Relaxed structures from a DFT study of interstitial H in amorphous In-Ga-Zn oxide (In:Ga:Zn = 4:2:3)

They can include metastable forms and reference structures, such as a clean host or a free molecule. Learned potentials proposed many of the starting structures, and made any amorphous part.

A periodic cell (Ga16HIn32O96Zn24, charge +1), relaxed in r2SCAN:
169
Lattice="13.0345 0 0 0 13.0345 0 0 0 13.0345" pbc="T T T"
Zn 8.831 0.063 0.01
In 12.557 6.394 0.162
In 8.216 4.173 0.379
O 10.768 7.667 0.356
O 12.894 4.362 0.541
O 0.158 1.222 0.594
O 5.786 0.298 0.742
O 7.675 8.494 0.786
In 3.242 5.55 0.925
O 8.143 11.486 0.897
O 6.333 3.345 1.006
Zn 9.057 7.037 0.992
In 12.059 12.538 1.339
Zn 1.703 8.556 1.354
O 4.849 9.962 1.484
O 3.108 0.897 1.626
O 8.38 1.258 1.606
Zn 11.415 9.053 1.565
Ga 6.614 1.626 1.654
In 6.167 11.526 1.727
O 13.004 7.65 1.822
O 12.466 10.583 1.767
Ga 1.369 1.17 1.972
O 11.182 2.922 2.029
O 8.677 5.397 2.087
O 2.928 7.223 2.172
O 2.096 10.159 2.263
O 3.456 4.224 2.469
Zn 5.273 3.876 2.576
Zn 7.848 9.095 2.646
Zn 12.744 3.747 2.67
O 9.825 9.44 2.718
Zn 9.21 11.44 2.655
O 0.544 12.811 2.947
In 9.831 1.747 2.969
O 10.573 12.76 3.007
O 1.129 2.491 3.21
Zn 3.735 10.347 3.235
Ga 0.76 10.946 3.232
Zn 4.108 0.701 3.315
O 5.719 1.887 3.266
O 7.439 10.906 3.361
O 4.897 11.96 3.456
Ga 7.996 5.006 3.722
O 6.935 7.797 3.749
In 0.105 6.946 3.759
H 6.006 8.144 3.827
Ga 3.254 7.54 3.935
O 0.488 4.957 4.012
O 6.218 4.679 4.055
O 8.559 3.226 4.22
In 2.487 3.966 4.247
O 4.477 8.826 4.415
In 10.724 9.397 4.617
O 12.662 10.182 4.577
O 11.401 7.404 4.703
O 1.583 7.937 4.747
O 2.215 10.987 4.735
Zn 1.014 1.213 4.76
O 10.801 1.804 4.85
Zn 6.196 11.252 4.785
O 3.003 0.936 4.884
O 3.338 5.973 4.941
In 6.324 2.573 5.16
O 8.452 5.984 5.225
O 9.862 11.178 5.294
In 11.18 12.795 5.288
O 4.23 3.345 5.449
Ga 9.974 3.293 5.47
O 11.038 4.78 5.49
Ga 7.548 7.829 5.542
Zn 3.295 12.209 5.688
Ga 10.203 6.508 5.79
O 1.406 3.052 5.888
In 5.116 5.323 5.891
O 9.315 8.377 5.94
In 1.222 9.639 5.933
O 0.055 0.097 5.952
O 6.972 9.677 5.952
O 6.961 0.877 6.211
In 12.972 4.456 6.269
O 4.994 11.424 6.347
O 6.083 7.158 6.521
In 4.993 9.153 6.565
Zn 2.45 6.732 6.653
In 3.125 2.085 6.812
O 6.523 3.916 6.784
In 8.599 10.661 6.834
O 2.924 8.683 7.017
O 10.331 0.115 7.236
O 9.256 3.254 7.167
Zn 8.106 5.091 7.231
O 0.739 6.098 7.223
O 2.901 0.008 7.492
In 8.527 1.146 7.646
O 3.887 5.688 7.648
O 9.682 6.273 7.578
O 0.432 10.514 7.641
In 0.957 12.501 7.744
In 5.643 12.892 7.709
O 4.878 1.88 8.089
O 12.198 3.763 8.14
O 7.76 12.153 8.185
Ga 9.877 7.937 8.448
O 11.713 7.988 8.529
O 9.224 9.688 8.506
Ga 6.093 3.353 8.599
Ga 10.469 3.572 8.607
O 2.33 2.738 8.708
O 5.129 9.234 8.747
Ga 11.214 0.372 8.849
O 7.035 5.152 8.874
Zn 2.886 4.636 8.971
O 13.002 0.695 9.098
In 3.033 8.916 9.109
Zn 12.832 9.48 9.109
O 7.296 2.026 9.177
In 5.269 6.312 9.172
In 0.005 6.451 9.226
O 10.167 1.815 9.293
Zn 0.448 2.773 9.256
O 1.195 8.146 9.747
O 5.117 12.48 9.692
Zn 3.73 1.894 9.814
O 4.761 4.149 9.799
O 2.359 10.748 9.926
O 10.734 12.013 9.906
O 9.659 4.289 10.029
O 1.251 4.902 9.962
In 8.774 11.272 9.963
O 3.625 7.126 10.097
O 9.385 7.496 10.173
Ga 6.069 9.15 10.323
Ga 3.505 12.039 10.448
In 8.275 5.771 10.485
O 6.603 7.329 10.489
Zn 6.387 0.553 10.688
In 8.735 2.423 10.779
O 2.625 0.62 10.975
O 12.351 9.811 10.979
O 7.242 10.36 10.973
O 8.194 0.312 11.208
O 12.15 6.623 11.188
O 0.026 2.563 11.255
In 10.873 8.318 11.314
Zn 0.688 0.7 11.439
O 5.029 1.785 11.394
Zn 2.222 7.443 11.361
O 7.286 3.848 11.49
Zn 1.138 10.399 11.573
Ga 11.408 11.461 11.565
O 9.911 10.223 11.751
In 5.219 3.856 11.943
In 1.31 4.161 11.902
O 5.08 8.918 11.902
O 0.144 12.005 12.025
O 3.901 11.662 12.242
O 9.688 2.882 12.611
O 3.184 3.731 12.625
O 8.143 6.122 12.566
O 2.285 9.132 12.56
O 1.655 6.22 12.718
In 6.296 7.343 12.665
Zn 8.219 10.012 12.679
In 3.92 0.691 12.812
O 10.741 12.829 12.803
Ga 3.962 9.952 12.931
In 11.692 2.644 13.015
O 5.098 5.741 13.033

A periodic cell (Ga16HIn32O96Zn24, charge +1), relaxed in HSE06:
169
Lattice="13.0345 0 0 0 13.0345 0 0 0 13.0345" pbc="T T T"
Zn 8.819 0.056 0.012
In 12.584 6.408 0.167
In 8.21 4.174 0.372
O 10.788 7.657 0.357
O 12.903 4.382 0.523
O 0.118 1.218 0.601
O 5.777 0.308 0.791
O 7.686 8.479 0.77
In 3.26 5.555 0.932
O 8.116 11.475 0.889
O 6.344 3.348 1.025
Zn 9.066 7.024 0.97
Zn 1.728 8.542 1.362
In 12.037 12.533 1.354
O 4.847 9.984 1.483
O 3.087 0.898 1.602
O 8.385 1.266 1.617
Zn 11.422 9.045 1.579
Ga 6.624 1.636 1.677
In 6.16 11.532 1.739
O 13.015 7.638 1.837
O 12.458 10.589 1.77
Ga 1.352 1.166 1.962
O 11.189 2.945 2.029
O 8.658 5.39 2.074
O 2.957 7.219 2.183
O 2.088 10.139 2.286
O 3.457 4.245 2.487
Zn 5.271 3.873 2.592
Zn 7.845 9.108 2.625
Zn 9.202 11.447 2.636
Zn 12.753 3.753 2.686
O 9.828 9.454 2.719
O 0.542 12.802 2.93
In 9.84 1.773 2.957
O 10.554 12.779 3.013
O 1.135 2.49 3.198
Zn 3.73 10.347 3.236
Ga 0.75 10.937 3.228
Zn 4.098 0.701 3.295
O 5.719 1.89 3.284
O 7.436 10.917 3.356
O 4.89 11.961 3.461
Ga 7.993 4.992 3.713
O 6.918 7.817 3.727
In 0.106 6.957 3.777
H 5.995 8.16 3.816
Ga 3.262 7.53 3.947
O 0.491 4.972 4.019
O 6.222 4.663 4.076
O 8.583 3.237 4.205
In 2.481 3.973 4.253
O 4.469 8.828 4.426
In 10.73 9.401 4.606
O 12.685 10.108 4.553
Zn 1.021 1.2 4.743
O 11.391 7.402 4.689
O 2.203 11.001 4.745
O 10.792 1.823 4.838
O 1.593 7.911 4.772
Zn 6.181 11.245 4.782
O 3.006 0.943 4.878
O 3.348 5.968 4.953
In 6.283 2.578 5.181
O 8.451 5.983 5.201
O 9.898 11.171 5.33
In 11.134 12.833 5.293
Ga 9.972 3.307 5.471
O 4.214 3.35 5.468
O 11.046 4.784 5.518
Ga 7.537 7.827 5.509
Zn 3.299 12.216 5.691
Ga 10.189 6.515 5.768
O 0.019 0.087 5.909
O 1.4 3.058 5.881
In 5.113 5.326 5.904
O 9.295 8.388 5.878
In 1.24 9.636 5.921
O 6.959 9.68 5.945
O 6.952 0.904 6.23
In 12.972 4.451 6.294
O 4.994 11.438 6.362
O 6.083 7.161 6.487
In 4.999 9.146 6.57
Zn 2.452 6.733 6.657
In 3.108 2.079 6.81
O 6.507 3.92 6.793
In 8.595 10.624 6.812
O 2.937 8.685 7.021
O 10.314 0.161 7.236
O 9.256 3.255 7.165
Zn 8.097 5.094 7.237
O 0.757 6.067 7.251
O 2.84 0.023 7.473
O 9.656 6.302 7.55
O 0.456 10.511 7.626
In 8.512 1.152 7.653
O 3.898 5.695 7.667
In 0.907 12.51 7.693
In 5.662 12.889 7.709
O 4.865 1.872 8.081
O 12.193 3.739 8.148
O 7.778 12.13 8.164
Ga 9.901 7.915 8.463
O 11.732 7.964 8.534
O 9.244 9.659 8.471
Ga 6.081 3.345 8.598
Ga 10.464 3.557 8.608
O 2.32 2.73 8.707
O 5.136 9.262 8.742
Ga 11.182 0.373 8.857
O 7.026 5.151 8.882
Zn 2.877 4.613 8.952
O 12.968 0.685 9.056
In 3.05 8.924 9.1
Zn 12.845 9.469 9.091
O 7.29 2.028 9.172
In 5.255 6.274 9.216
In 0.038 6.463 9.245
O 10.152 1.819 9.31
Zn 0.436 2.729 9.26
O 1.22 8.151 9.741
O 5.105 12.516 9.679
Zn 3.72 1.864 9.809
O 4.762 4.143 9.807
O 2.391 10.728 9.948
In 8.789 11.205 9.919
O 10.705 12.014 9.91
O 9.639 4.29 10.01
O 1.278 4.931 9.983
O 3.666 7.18 10.118
O 9.411 7.477 10.18
Ga 6.063 9.134 10.318
In 8.275 5.771 10.478
O 6.605 7.321 10.487
Ga 3.514 12.035 10.453
Zn 6.383 0.581 10.682
In 8.73 2.436 10.79
O 7.254 10.347 10.935
O 2.629 0.602 10.996
O 12.346 9.805 10.961
O 8.175 0.377 11.242
O 12.182 6.637 11.201
O 0.054 2.569 11.273
In 10.89 8.306 11.321
O 5.01 1.79 11.413
Zn 2.24 7.452 11.366
Zn 0.699 0.702 11.499
O 7.274 3.837 11.502
Zn 1.136 10.393 11.56
Ga 11.398 11.446 11.561
O 9.909 10.191 11.723
In 1.324 4.181 11.902
O 5.122 8.922 11.923
In 5.214 3.851 11.953
O 0.13 11.997 12.008
O 3.943 11.66 12.235
O 8.145 6.109 12.549
O 9.709 2.924 12.603
O 3.187 3.768 12.63
O 2.303 9.143 12.569
O 1.674 6.235 12.735
In 6.311 7.331 12.66
Zn 8.211 10.015 12.659
In 3.94 0.666 12.819
O 10.722 12.755 12.827
Ga 3.98 9.95 12.925
In 11.702 2.69 13.021
O 5.108 5.742 13.032

A periodic cell (Ga16HIn32O96Zn24, charge -1), relaxed in r2SCAN:
169
Lattice="13.0345 0 0 0 13.0345 0 0 0 13.0345" pbc="T T T"
Zn 8.785 13.017 0.026
In 11.731 2.71 0.068
In 12.55 6.429 0.102
O 12.873 4.417 0.298
O 10.744 7.686 0.319
In 8.236 3.986 0.378
O 0.124 1.203 0.595
O 7.735 8.386 0.687
O 5.764 0.211 0.837
In 3.21 5.517 0.921
Zn 9.08 6.891 0.872
O 6.241 3.325 0.999
O 8.158 11.428 0.989
O 8.376 1.558 1.295
Zn 1.704 8.474 1.271
In 12.005 12.497 1.324
O 4.777 10.125 1.475
O 3.046 0.914 1.612
Zn 11.344 9.037 1.602
Ga 6.593 1.589 1.67
O 12.451 10.543 1.706
O 12.959 7.616 1.826
Ga 1.31 1.151 1.996
O 8.688 5.301 2.003
In 6.259 11.515 1.995
O 11.101 2.896 2.081
O 2.888 7.163 2.197
O 2.07 9.975 2.366
O 3.431 4.181 2.468
Zn 5.267 3.891 2.599
Zn 7.815 8.912 2.555
O 9.771 9.505 2.769
In 9.66 1.666 2.944
Zn 9.131 11.433 2.911
O 0.519 12.731 2.897
O 10.597 12.803 3.01
O 5.66 1.923 3.244
H 6.856 10.002 3.17
Zn 3.757 10.333 3.228
Ga 0.722 10.866 3.19
Zn 4.077 0.731 3.262
O 1.076 2.39 3.307
Zn 12.372 3.303 3.425
O 7.601 12.473 3.503
Ga 7.865 5.557 3.612
O 4.809 11.99 3.596
In 0.108 6.813 3.716
O 7.682 7.397 3.764
Ga 3.26 7.528 3.936
O 6.265 4.736 4.027
O 0.477 4.839 4.148
O 8.439 2.691 4.315
In 2.488 3.925 4.258
O 4.37 8.868 4.451
O 12.67 9.986 4.488
O 11.354 7.265 4.601
In 10.722 9.277 4.639
O 11.047 2.058 4.719
Zn 1.09 1.091 4.819
O 1.553 7.77 4.83
O 2.114 11.053 4.763
O 3.051 0.932 4.898
O 3.399 5.947 4.923
Zn 6.358 12.152 4.906
In 6.423 2.587 5.089
O 8.802 5.264 5.186
O 9.936 11.142 5.217
In 11.166 12.921 5.174
Ga 9.835 3.42 5.343
O 4.26 3.35 5.446
Ga 7.581 8.023 5.492
O 11.204 4.679 5.625
Zn 3.398 12.166 5.582
Ga 10.25 6.343 5.786
O 0.021 0.036 5.946
O 1.461 2.956 5.932
In 5.174 5.327 5.886
In 1.228 9.578 5.865
O 7.098 9.78 5.858
O 9.388 8.19 6.03
O 6.775 0.797 6.22
O 5.087 11.485 6.334
In 0.035 4.356 6.391
O 6.176 7.198 6.376
In 5.072 9.272 6.457
Zn 2.528 6.801 6.583
In 3.187 2.068 6.829
O 6.521 3.853 6.796
In 8.652 10.832 6.806
O 2.967 8.731 6.97
O 10.225 0.081 7.101
O 9.284 3.161 7.114
Zn 8.108 5 7.238
O 1.047 5.855 7.413
O 2.956 13.011 7.476
In 8.451 1.167 7.581
O 3.949 5.702 7.647
O 9.675 6.156 7.581
O 0.384 10.448 7.551
In 1.025 12.384 7.687
In 5.527 12.883 7.819
O 4.83 1.891 8.193
O 7.742 12.188 8.196
O 12.262 3.797 8.293
Ga 9.869 7.931 8.275
O 11.734 7.928 8.304
O 9.286 9.73 8.41
Ga 10.486 3.536 8.534
Ga 6.088 3.334 8.638
Zn 2.548 4.749 8.632
Ga 11.17 0.3 8.71
O 2.259 2.817 8.706
O 5.137 9.421 8.684
O 12.958 0.596 8.925
O 6.992 5.119 8.88
In 3.038 9.033 9.039
Zn 12.772 9.445 9.028
O 10.195 1.769 9.217
O 7.293 1.987 9.164
Zn 0.4 2.513 9.242
In 13.007 6.482 9.222
In 5.167 6.164 9.321
O 1.203 8.198 9.661
O 2.271 10.871 9.797
O 10.702 12.001 9.841
O 5.115 12.444 9.782
Zn 3.684 2.119 9.918
O 4.767 4.071 9.883
O 9.603 4.241 9.916
In 8.745 11.248 9.94
O 9.39 7.512 10.036
O 1.451 5.271 10.12
O 3.726 7.366 10.115
Ga 6.006 9.137 10.282
In 8.309 5.766 10.414
O 6.583 7.318 10.444
Ga 3.421 12.128 10.415
Zn 6.387 0.578 10.718
In 8.798 2.365 10.744
O 12.299 9.818 10.882
O 7.248 10.296 10.938
O 2.604 0.712 10.972
O 12.099 6.71 11.131
O 8.197 0.264 11.2
O 0.095 2.515 11.21
Zn 2.186 7.326 11.231
In 10.787 8.359 11.281
O 5.025 1.75 11.462
O 7.299 3.676 11.509
Zn 1.112 10.363 11.502
Ga 11.385 11.473 11.511
Zn 0.72 0.7 11.599
O 9.872 10.246 11.729
In 1.321 4.158 11.834
O 5.144 8.964 11.947
In 5.253 3.807 12.033
O 0.125 11.977 11.989
O 3.745 11.664 12.195
O 9.832 2.983 12.463
O 8.119 5.99 12.48
O 2.277 9.152 12.508
O 3.169 3.74 12.622
In 6.31 7.302 12.6
Zn 8.16 10.032 12.691
In 3.948 0.622 12.85
O 1.659 6.326 12.767
O 10.706 12.783 12.783
Ga 3.95 9.976 12.914
O 5.063 5.751 13.003

A periodic cell (Ga16HIn32O96Zn24, charge -1), relaxed in HSE06:
169
Lattice="13.0345 0 0 0 13.0345 0 0 0 13.0345" pbc="T T T"
Zn 8.785 13.019 0.025
In 11.734 2.736 0.063
In 12.585 6.436 0.12
O 12.877 4.427 0.274
O 10.765 7.671 0.34
In 8.229 3.974 0.371
O 0.089 1.204 0.602
O 7.745 8.366 0.655
Zn 9.088 6.866 0.848
O 5.754 0.218 0.874
In 3.234 5.527 0.924
O 6.246 3.317 1.008
O 8.136 11.423 0.971
O 8.38 1.552 1.32
Zn 1.73 8.482 1.307
In 11.995 12.498 1.347
O 4.788 10.129 1.466
O 3.031 0.923 1.587
Zn 11.353 9.037 1.617
Ga 6.6 1.59 1.69
O 12.443 10.555 1.736
O 12.983 7.602 1.843
Ga 1.299 1.16 1.98
O 8.678 5.28 1.991
In 6.255 11.515 1.997
O 11.108 2.931 2.068
O 2.943 7.177 2.195
O 2.064 9.986 2.4
O 3.428 4.212 2.484
Zn 7.817 8.901 2.52
Zn 5.258 3.875 2.611
O 9.767 9.53 2.765
In 9.678 1.721 2.938
Zn 9.117 11.456 2.877
O 0.521 12.739 2.882
O 10.575 12.841 3.026
Zn 4.071 0.73 3.244
H 6.854 9.997 3.156
Zn 3.77 10.322 3.214
Ga 0.718 10.879 3.219
O 5.665 1.921 3.26
O 1.078 2.407 3.285
Zn 12.379 3.321 3.42
O 7.573 12.445 3.499
Ga 7.853 5.546 3.597
O 4.789 11.987 3.597
In 0.092 6.826 3.742
O 7.627 7.378 3.715
Ga 3.259 7.522 3.945
O 6.266 4.719 4.036
O 0.468 4.857 4.155
O 8.448 2.691 4.332
In 2.478 3.938 4.261
O 4.345 8.875 4.469
O 12.673 9.963 4.497
O 11.349 7.292 4.6
In 10.714 9.308 4.625
O 11.047 2.108 4.708
Zn 1.092 1.102 4.791
O 1.552 7.768 4.833
O 2.068 11.08 4.801
O 3.046 0.945 4.882
O 3.394 5.949 4.935
Zn 6.336 12.133 4.902
In 6.432 2.594 5.093
O 8.805 5.274 5.166
In 11.119 12.965 5.178
O 9.95 11.157 5.271
O 4.249 3.355 5.447
Ga 9.836 3.454 5.356
Ga 7.542 8.022 5.434
Zn 3.392 12.18 5.577
O 11.19 4.724 5.675
Ga 10.219 6.39 5.77
O 7.059 9.775 5.838
O 13.016 0.061 5.894
O 1.457 2.982 5.923
In 5.163 5.32 5.887
O 9.344 8.225 5.923
In 1.233 9.572 5.868
O 6.782 0.806 6.223
O 6.157 7.193 6.336
In 0.021 4.361 6.404
O 5.073 11.492 6.352
In 5.057 9.265 6.46
Zn 2.526 6.789 6.594
In 3.178 2.07 6.815
O 6.511 3.858 6.796
In 8.628 10.756 6.792
O 2.963 8.72 6.981
O 10.24 0.161 7.102
O 9.278 3.17 7.122
Zn 8.1 5.007 7.242
O 1.034 5.851 7.428
O 2.901 13.03 7.448
In 8.447 1.161 7.573
O 9.614 6.237 7.555
O 0.417 10.455 7.555
In 0.976 12.414 7.604
O 3.955 5.691 7.658
In 5.547 12.893 7.804
O 4.828 1.881 8.171
O 7.776 12.16 8.166
O 12.252 3.739 8.27
Ga 9.884 7.916 8.354
O 11.742 7.919 8.356
O 9.274 9.691 8.404
Ga 10.486 3.505 8.541
Ga 6.086 3.322 8.631
Zn 2.534 4.737 8.626
Ga 11.158 0.308 8.724
O 2.268 2.805 8.693
O 5.148 9.387 8.675
O 12.945 0.585 8.898
O 6.99 5.109 8.889
In 3.06 9.012 9.04
Zn 12.795 9.453 9.031
O 7.294 1.978 9.149
O 10.187 1.765 9.249
Zn 0.408 2.499 9.245
In 5.161 6.134 9.336
In 0.011 6.508 9.259
O 1.226 8.206 9.68
O 2.332 10.817 9.846
O 10.692 11.995 9.84
O 5.119 12.46 9.752
Zn 3.687 2.093 9.905
O 4.783 4.052 9.889
O 9.598 4.24 9.904
In 8.756 11.221 9.915
O 1.431 5.236 10.115
O 3.734 7.349 10.117
O 9.415 7.488 10.098
Ga 6.019 9.112 10.272
In 8.309 5.753 10.413
O 6.583 7.296 10.439
Ga 3.446 12.114 10.417
Zn 6.387 0.588 10.707
In 8.792 2.364 10.748
O 12.305 9.817 10.887
O 7.259 10.283 10.904
O 2.619 0.684 10.98
O 8.192 0.283 11.207
O 0.123 2.515 11.22
O 12.141 6.734 11.163
Zn 2.223 7.378 11.278
In 10.818 8.354 11.314
O 5.017 1.742 11.475
O 7.293 3.645 11.521
Zn 1.126 10.368 11.498
Ga 11.386 11.464 11.51
Zn 0.731 0.697 11.611
O 9.878 10.226 11.711
In 1.336 4.164 11.84
O 5.164 8.948 11.941
In 5.252 3.791 12.04
O 0.123 11.976 11.976
O 3.806 11.661 12.19
O 9.831 2.974 12.466
O 8.114 5.961 12.469
O 2.296 9.16 12.535
O 3.176 3.764 12.626
In 6.321 7.283 12.588
Zn 8.162 10.029 12.671
O 1.684 6.322 12.774
O 10.703 12.729 12.808
In 3.963 0.602 12.854
Ga 3.979 9.971 12.902
O 5.078 5.742 12.998

A periodic cell (Ga16In32O96Zn24), relaxed in r2SCAN:
168
Lattice="13.0345 0 0 0 13.0345 0 0 0 13.0345" pbc="T T T"
In 11.707 2.704 0.01
In 12.551 6.432 0.098
O 10.783 7.72 0.296
In 8.23 4.21 0.366
O 12.862 4.409 0.366
O 0.15 1.236 0.588
O 5.781 0.291 0.76
O 7.669 8.493 0.804
In 3.253 5.554 0.928
Zn 9.094 7.065 0.94
O 8.155 11.488 0.911
O 6.339 3.373 0.991
Zn 1.732 8.5 1.272
In 12.02 12.548 1.337
O 8.386 1.291 1.516
O 4.794 10.009 1.458
O 3.087 0.883 1.619
Ga 6.623 1.646 1.63
Zn 11.432 9.043 1.584
O 12.462 10.595 1.712
In 6.175 11.503 1.721
O 12.996 7.64 1.813
Ga 1.353 1.166 1.981
O 8.681 5.461 2.042
O 11.177 2.934 2.068
O 2.955 7.223 2.188
O 2.078 10.069 2.278
O 3.494 4.204 2.451
Zn 5.329 3.916 2.599
Zn 7.839 8.982 2.693
Zn 9.218 11.35 2.674
O 9.865 9.406 2.754
O 0.516 12.785 2.916
In 9.776 1.73 2.974
Zn 12.595 3.621 3.043
O 10.527 12.751 3.001
O 5.717 1.919 3.235
O 1.128 2.461 3.245
Zn 3.723 10.369 3.216
Ga 0.733 10.905 3.178
Zn 4.134 0.726 3.293
O 7.419 10.789 3.345
O 4.918 11.976 3.449
Ga 7.85 5.654 3.658
In 0.147 6.935 3.739
O 7.577 7.504 3.864
Ga 3.337 7.569 3.932
O 6.267 4.795 4.032
O 0.556 4.946 4.058
In 2.539 3.96 4.237
O 8.455 2.826 4.254
O 4.441 8.926 4.47
O 12.698 9.993 4.481
O 11.407 7.3 4.695
In 10.736 9.288 4.669
O 2.173 11.034 4.704
Zn 1.05 1.163 4.777
O 10.915 1.896 4.813
O 1.63 7.845 4.812
Zn 6.195 11.232 4.768
O 3.035 0.929 4.869
O 3.432 5.984 4.911
In 6.467 2.581 5.097
In 11.151 12.865 5.228
O 8.749 5.408 5.253
O 9.932 11.124 5.253
O 4.273 3.351 5.423
Ga 9.857 3.363 5.365
O 11.207 4.64 5.486
Ga 7.594 8.018 5.631
Zn 3.32 12.2 5.651
Ga 10.298 6.317 5.813
O 0.037 0.045 5.918
O 1.46 2.986 5.882
In 5.179 5.326 5.888
In 1.252 9.624 5.879
O 7.085 9.787 6.008
O 9.401 8.188 6.137
O 6.909 0.851 6.244
In 0.017 4.361 6.344
O 4.997 11.419 6.333
O 6.16 7.209 6.484
Zn 2.511 6.794 6.576
In 5.02 9.186 6.57
In 3.181 2.086 6.802
O 6.525 3.877 6.783
In 8.703 10.906 6.883
O 2.941 8.72 7.016
O 9.292 3.218 7.138
O 10.218 0.02 7.185
Zn 8.129 5.038 7.217
O 1.012 5.867 7.363
O 2.911 0.013 7.469
In 8.488 1.212 7.64
O 3.943 5.719 7.632
O 9.813 6.091 7.621
O 0.41 10.489 7.564
In 0.977 12.45 7.7
In 5.605 12.894 7.72
O 4.848 1.897 8.14
Ga 9.907 7.951 8.243
O 12.251 3.857 8.274
O 11.764 7.957 8.299
O 7.733 12.218 8.253
O 9.333 9.771 8.454
Ga 6.084 3.362 8.604
Ga 10.473 3.64 8.566
O 2.267 2.82 8.689
Zn 2.624 4.748 8.692
O 5.124 9.395 8.73
Ga 11.158 0.353 8.776
O 7.029 5.16 8.851
O 12.947 0.663 8.959
Zn 12.801 9.455 9.027
In 3.027 9.009 9.097
O 10.175 1.837 9.229
O 7.289 2.052 9.199
Zn 0.4 2.593 9.239
In 12.996 6.455 9.188
In 5.21 6.216 9.269
O 1.191 8.17 9.67
O 5.116 12.489 9.702
O 4.766 4.114 9.829
O 2.303 10.853 9.848
Zn 3.705 2.079 9.861
O 10.706 12.053 9.903
O 9.66 4.29 10.023
O 9.405 7.543 10
In 8.767 11.273 9.976
O 1.429 5.231 10.114
O 3.712 7.308 10.119
Ga 6.04 9.155 10.298
In 8.309 5.819 10.415
Ga 3.471 12.117 10.415
O 6.597 7.337 10.46
Zn 6.389 0.6 10.653
In 8.768 2.44 10.776
O 12.315 9.836 10.879
O 2.621 0.702 10.969
O 7.262 10.322 10.965
O 12.113 6.693 11.122
O 8.194 0.335 11.201
O 0.073 2.546 11.22
Zn 2.158 7.28 11.217
In 10.816 8.362 11.248
O 5.038 1.8 11.42
O 7.31 3.859 11.493
Zn 1.117 10.377 11.51
Ga 11.411 11.484 11.537
Zn 0.725 0.716 11.577
O 9.903 10.252 11.756
In 1.328 4.169 11.871
O 5.134 8.969 11.926
In 5.251 3.858 11.977
O 0.147 11.995 12.003
O 3.845 11.683 12.203
O 8.184 6.164 12.495
O 2.275 9.143 12.494
O 9.721 2.93 12.603
O 3.193 3.757 12.624
In 6.315 7.358 12.634
Zn 8.203 10.017 12.69
In 3.933 0.689 12.814
O 1.664 6.295 12.776
O 10.739 12.836 12.784
Ga 3.93 9.966 12.89
Zn 8.825 0.06 13.029
O 5.113 5.764 13.027
